Relaxed structures: amorphous Ge25As9S66

A learned potential made each cell by melting and quenching, and set its density. DFT then relaxed only the atoms.

A cell of the glass (As8Ge20S53), relaxed in r2SCAN-D3:
81
Lattice="13.479 0 0 0 13.479 0 0 0 13.479" pbc="T T T"
S 11.774 12.247 0.125
As 10.606 3.776 0.157
S 8.189 8.283 0.831
S 6.812 1.127 1.319
S 10.048 0.797 1.823
S 4.558 9.421 1.756
S 3.435 2.654 1.867
S 3.883 12.621 2.011
S 11.72 4.003 2.097
Ge 12.798 12.21 2.093
S 0.156 0.792 2.377
Ge 4.876 1.067 2.364
S 0.991 10.737 2.442
Ge 11.73 1.882 2.767
As 5.526 11.205 2.762
S 2.535 6.868 2.913
Ge 7.824 7.504 2.893
Ge 8.23 1.291 3.042
S 6.002 6.305 3.33
S 9.623 6.331 3.443
Ge 4.451 7.917 3.375
S 0.777 4.309 3.738
S 11.497 11.446 3.777
S 8.135 3.236 3.982
Ge 13.187 10.044 4.112
S 12.687 7.852 4.175
S 7.942 9.284 4.266
S 8.073 12.969 4.35
As 2.68 5.247 4.485
S 4.918 1.421 4.625
As 4.166 11.042 4.905
S 11.524 1.982 4.976
Ge 13.394 3.063 5.416
S 4.461 8.857 5.392
S 9.237 6.122 5.455
Ge 6.41 3.29 5.586
Ge 6.462 0.12 5.74
Ge 8.771 8.229 6.082
S 0.688 10.006 6.134
S 2.046 6.606 6.325
As 13.387 7.904 6.291
S 1.417 1.716 6.363
S 5.599 11.741 6.563
S 10.534 9.368 6.802
S 12.7 4.446 6.997
S 2.66 3.21 7.051
S 7.005 1.626 7.192
As 9.354 11.269 7.374
S 11.043 12.708 7.541
Ge 1.25 4.905 7.713
S 7.319 7.989 7.774
S 12.881 1.407 9.434
As 2.785 7.236 9.585
Ge 8.376 8.715 9.631
S 8.881 10.884 9.566
S 0.9 5.782 9.674
Ge 11.624 13.012 9.72
S 10.417 4.116 9.761
S 4.511 5.794 9.838
S 10.321 7.692 10.106
S 12.718 11.049 10.233
Ge 11.328 2.296 10.737
S 9.94 0.555 10.862
As 0.155 8.228 11.098
Ge 9.95 5.78 11.19
S 6.781 8.832 11.186
S 2.516 12.986 11.526
S 2.412 8.031 11.597
S 7.841 5.347 11.761
Ge 4.299 5.104 11.936
S 1.762 1.335 12.042
S 5.173 3.04 12.079
Ge 13.219 11.01 12.406
S 12.325 2.71 12.659
Ge 7.047 7.197 12.694
S 2.275 4.675 12.755
S 1.898 11.572 12.873
S 11.166 5.906 13.028
Ge 3.224 2.682 13.1
S 13.027 8.942 13.127
S 5.063 6.579 13.431

A cell of the glass (As6Ge20S52), relaxed in r2SCAN-D3:
78
Lattice="13.3145 0 0 0 13.3145 0 0 0 13.3145" pbc="T T T"
S 5.078 0.994 0.244
S 7.066 9.14 0.294
Ge 7.655 11.252 0.709
S 9.888 11.119 0.984
S 9.638 1.362 1.25
S 3.74 9.394 1.552
S 5.804 6.237 1.678
S 1.807 2.489 2.039
Ge 5.769 8.462 1.972
S 12.702 12.767 1.984
As 4.594 13.108 2.077
S 6.653 12.1 2.534
S 11.637 7.28 2.676
Ge 12.767 5.262 2.822
Ge 10.896 0.457 2.871
Ge 0.463 1.048 3.096
S 2.832 10.063 3.246
S 2.211 6.385 3.298
S 4.966 1.595 3.396
Ge 6.362 6.246 3.826
S 11.994 2.052 3.997
S 6.34 8.48 4.126
S 8.382 5.355 4.166
S 9.973 12.272 4.233
Ge 1.977 8.323 4.436
S 1.753 13.222 4.526
S 8.197 2.035 4.704
Ge 3.362 1.382 4.941
Ge 11.891 7.282 4.862
S 5.165 4.765 4.99
Ge 2.992 5.176 5.085
S 12.598 5.234 5.156
S 2.034 3.175 5.361
S 0.052 8.91 5.391
As 8.335 13.207 5.482
S 3.415 8.096 6.135
Ge 8.886 5.974 6.268
S 10.181 7.789 6.26
S 4.433 0.614 6.723
As 4.019 11.671 6.653
Ge 8.546 2.572 6.842
S 2.501 6.413 6.886
S 9.952 4.244 7.2
S 9.37 0.614 7.424
S 7.115 6.591 7.483
S 6.606 2.817 7.956
S 5.734 11.289 8.109
S 2.462 11.391 8.294
S 3.145 3.862 8.745
Ge 6.596 4.832 8.824
S 4.467 5.239 9.589
S 0.288 8.129 9.635
Ge 4.2 11.914 9.591
S 0.342 1.956 9.721
S 11.314 5.75 9.735
S 4.139 0.767 10.123
S 2.2 7.745 10.158
As 1.468 3.9 10.376
S 9.871 2.493 10.676
S 7.556 5.166 10.815
Ge 9.739 4.708 10.91
As 12.96 9.928 10.954
Ge 11.951 1.851 11.197
S 11.467 12.99 11.574
Ge 11.711 6.791 11.682
S 11.06 8.908 11.652
S 4.301 11.102 11.655
S 2.837 3.292 12.127
Ge 3.776 13.24 12.126
S 7.777 12.573 12.21
As 2.006 7.617 12.426
S 1.073 9.65 12.663
S 0.275 6.231 12.758
S 1.643 13.183 12.787
S 10.216 5.606 12.893
S 12.612 2.825 13.064
Ge 9.801 12.992 13.085
Ge 1.376 2.045 13.23

A cell of the glass (As8Ge20S53), relaxed in r2SCAN-D3:
81
Lattice="13.479 0 0 0 13.479 0 0 0 13.479" pbc="T T T"
S 11.116 4.65 0.065
S 0.026 8.253 0.176
Ge 9.057 12.556 0.209
S 2.782 1.583 0.431
S 10.513 0.824 0.523
S 0.319 12.526 0.472
Ge 4.351 3.182 0.736
S 7.02 13.247 0.717
S 3.464 5.232 0.928
S 10.277 8.068 1.09
S 8.249 2.811 1.522
S 9.652 11.191 1.897
Ge 10.069 4.092 1.96
S 0.204 5.008 2.229
S 7.861 10.229 2.229
Ge 6.913 12.221 2.714
S 4.998 2.758 2.827
Ge 2.358 4.745 2.798
S 9.007 5.836 2.88
S 3.05 2.716 3.545
S 4.86 12.372 3.543
As 11.471 2.745 3.552
Ge 12.777 4.737 4.29
S 8.028 13.12 4.398
S 2.452 6.076 4.579
Ge 9.486 5.102 4.913
S 9.755 2.873 4.958
S 12.173 10.003 5.075
Ge 5.971 13.304 5.27
S 13.366 0.908 5.469
S 11.411 6.079 5.498
S 1.187 4.766 5.556
S 7.562 5.575 5.915
S 5.621 1.879 6.019
As 10.379 10.21 6.468
S 1.264 8.181 6.72
Ge 13.265 9.804 7.008
S 10.455 12.413 6.957
Ge 12.555 13.158 7.061
S 5.44 12.285 7.166
As 13.311 2.7 7.33
S 0.707 11.705 7.633
S 2.063 2.42 7.9
Ge 8.113 5.122 8.014
As 5.488 0.896 8.081
S 11.493 9.267 8.226
S 9.736 3.666 8.33
S 3.277 5.864 8.491
As 7.009 8.287 8.64
S 7.667 0.624 8.721
S 12.302 1.208 8.682
Ge 2.138 7.752 8.712
S 3.478 9.544 8.946
S 8.816 6.983 8.958
S 6.465 4.087 9.148
Ge 1.813 4.235 9.147
S 13.17 4.515 9.162
S 8.093 10.209 9.19
Ge 8.131 2.634 9.508
S 0.564 7.469 10.254
S 6.087 7.691 10.643
S 1.971 0.203 10.67
Ge 4.557 9.282 10.865
S 0.764 10.806 11.02
S 2.735 3.897 11.18
S 10.763 7.616 11.385
As 7.737 10.2 11.416
S 5.619 11.167 11.407
S 9.139 12.031 11.541
S 8.974 2.401 11.554
Ge 1.9 2.035 11.941
Ge 1.229 8.802 11.893
S 13.097 2.318 12.167
As 2.028 12.116 12.29
S 5.701 2.985 12.474
S 3.323 8.637 12.613
S 7.796 5.83 12.817
Ge 7.773 3.599 12.999
As 11.481 9.106 12.953
Ge 9.925 6.446 13.074
Ge 12.506 0.551 13.212

A cell of the glass (As8Ge20S54), relaxed in r2SCAN-D3:
82
Lattice="13.5356 0 0 0 13.5356 0 0 0 13.5356" pbc="T T T"
Ge 4.803 0.89 0.116
S 7.55 2.906 0.107
S 2.199 6.136 0.349
Ge 5.318 10.896 0.264
S 7.467 11.494 0.321
S 13.223 2.401 0.544
S 3.356 2.554 0.456
S 9.628 5.548 0.617
Ge 9.389 7.786 0.599
S 11.241 8.975 0.803
Ge 6.208 7.672 1.093
S 4.157 12.572 1.215
S 6.614 1.501 1.294
Ge 7.812 4.631 1.539
S 4.574 9.149 1.5
S 5.853 5.661 2.007
S 10.934 13.143 2.005
S 7.977 8.496 2.136
Ge 1.162 6.586 2.259
S 12.985 5.19 2.485
S 0.576 8.674 2.618
As 0.312 2.126 2.692
S 0.675 13.491 2.851
Ge 11.871 8.783 2.951
S 9.056 1.935 3.092
Ge 9.901 11.564 3.502
As 11.336 1.013 3.627
S 8.345 3.779 3.602
S 2.734 5.955 3.746
S 10.552 7.223 3.946
S 11.921 10.573 4.182
S 6.782 13.081 4.161
Ge 12.227 5.881 4.463
S 13.527 0.037 4.731
S 10.253 13.257 5.321
S 2.484 9.224 5.41
S 11.666 4.005 5.523
Ge 2.024 7.043 5.544
As 8.153 0.659 5.584
S 6.298 9.601 5.617
S 13.351 7.21 5.825
Ge 6.228 11.816 5.908
Ge 4.279 9.73 6.586
S 4.135 11.956 6.63
S 2.859 5.957 7.288
S 7.671 12.7 7.32
As 11.152 4.733 7.619
S 10.177 2.695 7.93
S 13.228 4.362 8.478
S 6.432 2.289 8.582
S 4.456 8.838 8.616
Ge 2.645 7.568 8.834
S 0.628 8.481 8.754
S 3.155 1.309 8.873
S 13.284 0.498 9.146
As 6.46 4.415 9.379
S 2.336 11.461 9.524
S 10.13 13.156 9.583
Ge 1.732 0.014 9.991
Ge 9.696 2.842 10.099
S 12.163 10.799 10.141
Ge 4.891 1.881 10.151
Ge 0.735 10.112 10.28
S 8.424 4.573 10.595
S 6.517 10.902 10.625
Ge 13.024 4.342 10.694
S 8.955 0.814 10.757
S 3.029 6.635 10.796
As 12.076 13.005 10.769
S 4.959 3.919 11.018
S 1.52 3.533 11.145
S 11.416 3.053 11.523
S 5.408 0.28 11.594
S 12.77 6.376 11.639
S 4.913 10.217 11.71
As 8.512 8.212 11.91
As 8.325 10.7 11.956
Ge 1.282 7.159 12.095
S 1.666 13.504 12.211
S 1.172 9.368 12.369
S 6.577 7.241 12.452
Ge 1.49 2.106 12.843

A cell of the glass (As6Ge20S52), relaxed in r2SCAN-D3:
78
Lattice="13.3145 0 0 0 13.3145 0 0 0 13.3145" pbc="T T T"
S 0.322 9.329 -0.001
S 11.701 12.933 0.02
As 8.813 9.452 0.077
S 5.788 5.059 0.342
Ge 2.013 10.788 0.401
Ge 5.372 7.229 0.479
S 3.191 7.606 0.518
S 1.456 12.832 1.123
Ge 5.108 1.855 1.372
S 5.805 13.048 1.647
Ge 7.754 0.822 1.804
S 12.072 6.437 1.77
Ge 10.02 7.282 1.863
Ge 2.383 4.391 2.022
S 9.957 9.486 2.089
S 6.372 8.303 2.18
S 3.16 10.238 2.248
S 3.188 2.245 2.313
S 6.934 2.813 2.309
S 0.233 3.573 2.424
S 9.339 0.014 3.124
Ge 1.976 11.923 3.09
S 8.988 5.903 3.316
S 1.427 7.537 3.722
Ge 7.074 6.932 3.839
As 12.647 6.645 3.948
S 5.251 5.603 4.002
S 0.189 11.062 4.101
S 0.044 4.468 4.243
S 2.985 0.035 4.461
Ge 1.265 9.336 5.026
As 8.411 0.365 5.175
S 5.341 2.299 5.429
S 9.26 2.465 5.407
S 7.381 8.206 5.644
S 3.402 9.844 5.612
Ge 5.293 4.471 5.917
S 10.54 10.853 5.975
Ge 3.189 12 6.211
S 10.266 12.807 6.312
As 9.538 7.804 6.399
S 3.387 5.091 6.908
S 0.151 8.865 6.869
S 7.034 5.074 7.129
S 5.225 12.414 7.125
Ge 8.341 3.28 7.272
Ge 5.398 1.312 7.422
S 9.637 9.718 7.547
S 1.43 12.214 7.562
S 10.079 4.309 8.256
As 1.52 10.057 8.294
S 7.371 1.625 8.46
S 3.63 1.729 8.705
Ge 3.342 3.93 8.805
As 9.585 6.507 8.768
S 11.863 6.758 9.022
S 1.194 4.153 9.337
S 13.199 10.401 9.83
S 11.1 0.016 10.074
S 4.796 4.945 10.18
S 2.28 7.718 10.435
S 12.217 6.948 11.046
S 1.286 0.912 11.249
Ge 0.369 8.7 11.16
Ge 1.008 3.123 11.306
Ge 12.389 0.909 11.661
S 10.294 9.927 11.67
S 5.811 8.227 11.819
Ge 10.29 12.142 11.799
S 12.193 3.141 11.913
Ge 3.626 8.67 11.915
S 3.33 10.883 11.934
Ge 4.377 4.128 12.196
S 8.161 12.677 12.198
S 4.93 2.014 12.421
S 2.174 4.475 12.739
S 8.458 1.217 13.021
S 9.088 7.197 13.156

A cell of the glass (As8Ge20S53), relaxed in r2SCAN-D3:
81
Lattice="13.479 0 0 0 13.479 0 0 0 13.479" pbc="T T T"
S 0.433 3.298 0.335
S 8.164 6.364 0.274
S 1.091 9.743 1.112
S 11.098 11.37 1.112
Ge 2.357 11.597 1.115
Ge 10.399 9.22 1.227
S 0.737 13.125 1.257
Ge 9.928 3.145 1.447
S 5.47 8.084 1.449
As 12.106 5.999 1.484
S 3.675 4.647 1.566
S 7.834 2.488 1.766
Ge 13.13 11.283 1.902
S 11.445 1.568 2.11
Ge 1.584 4.066 2.088
Ge 6.877 6.327 2.271
S 8.501 9.511 2.362
S 11.839 8.045 2.462
As 4.26 2.67 2.585
S 10.352 5.021 2.58
S 0.439 5.797 2.902
S 3.495 11.699 3.024
S 2.188 2.487 3.53
S 8.409 7.799 3.458
S 10.451 0.572 3.593
Ge 7.359 2.279 3.972
S 6.978 0.043 4.112
S 13.316 11.244 4.121
S 5.453 3.364 4.404
As 1.995 10.512 4.355
As 5.839 7.565 4.814
S 12.49 3.129 4.991
Ge 10.586 2.009 5.317
S 5.805 9.835 5.302
S 8.725 3.259 5.444
S 12.275 6.609 5.632
S 5.867 13.247 5.809
As 7.906 10.085 6.007
S 4.02 6.771 6.088
S 2.361 11.932 6.143
S 7.326 6.742 6.342
Ge 12.479 4.593 6.651
S 11.228 7.693 7.023
As 7.691 12.463 6.98
S 10.872 0.741 7.119
S 1.392 8.574 7.347
S 0.951 4.577 7.732
Ge 5.535 6.686 7.681
Ge 1.641 10.745 7.831
S 10.75 4.422 8.036
Ge 12.813 8.807 8.134
S 12.745 11.14 8.12
Ge 7.313 9.641 8.342
Ge 10.894 2.296 8.721
S 5.303 4.779 8.801
S 5.454 8.553 8.902
S 6.9 11.748 8.996
S 9.131 8.623 9.294
S 2.933 11.415 9.47
Ge 0.395 3.814 9.741
S 9.029 1.851 9.807
S 12.775 1.879 9.849
S 8.577 5.504 10.397
S 12.659 8.637 10.356
Ge 12.245 10.83 10.441
Ge 6.374 5.198 10.714
S 2.288 3.581 10.868
S 10.224 11.555 10.913
S 12.971 5.334 11.092
Ge 8.686 3.48 11.334
Ge 9.228 9.523 11.323
As 1.989 10.592 11.414
S 0.194 12.01 11.594
S 5.157 6.716 11.735
S 6.546 3.268 11.875
S 7.246 9.812 12.229
As 1.297 4.913 12.421
S 10.634 8.362 12.637
S 10.402 3.183 12.744
S 3.486 11.774 12.679
Ge 6.624 7.746 13.111
